Crystal record: Ta3WSeTe7 (R3m)

This crystal was derived from Nb3WSeTe7 (R3m; itself a constructed crystal) by replacing Nb by Ta.

The geometry is from r2SCAN+rVV10 (VASP, 450 eV cutoff) under symmetry constraints. Values from rev-vdW-DF2 (VASP) follow a separate relaxation.

Computing times, on virtual CPUs of a shared Intel Xeon server
Method | k-points | One run
r2SCAN+rVV10 (VASP) | 11×11×11 | 9.4 min on 16 CPUs
rev-vdW-DF2 (VASP) | 11×11×11 | 3.4 min on 16 CPUs
OFR2 (VASP) | 11×11×11 | 5.8 min on 16 CPUs
One run is the wall time to compute the 12-atom cell from scratch, at fixed geometry with those k-points, plus any analysis of its bands, orbitals and charges, which differs between methods.

The density of states is a broadened average over interpolated bands, and can be 20% or more from the value at the Fermi level itself.

{"space_group": "R3m (No. 160, hexagonal axes)", "abc_angstrom": [3.625, 3.625, 83.311], "angles": [90, 90, 120], "sites": [["Se", "3a", 0, 0, 0.3961], ["Ta", "3a", 0, 0, 0.0021], ["Ta", "3a", 0, 0, 0.2508], ["Ta", "3a", 0, 0, 0.4995], ["Te", "3a", 0, 0, 0.1441], ["Te", "3a", 0, 0, 0.1881], ["Te", "3a", 0, 0, 0.4361], ["Te", "3a", 0, 0, 0.6467], ["Te", "3a", 0, 0, 0.6909], ["Te", "3a", 0, 0, 0.8954], ["Te", "3a", 0, 0, 0.9395], ["W", "3a", 0, 0, 0.748]]}

Formation energy (eV/atom): r2SCAN+rVV10 gives −0.342, rev-vdW-DF2 gives −0.276
Volume per atom (Å³): r2SCAN+rVV10 gives 26.34, rev-vdW-DF2 gives 25.81
Density of states within 0.4 eV of E_F (states/eV per atom): r2SCAN+rVV10 gives 0.53, rev-vdW-DF2 gives 0.60

It has no band gap in r2SCAN+rVV10, and the states at the Fermi level are mainly Ta d and Te p.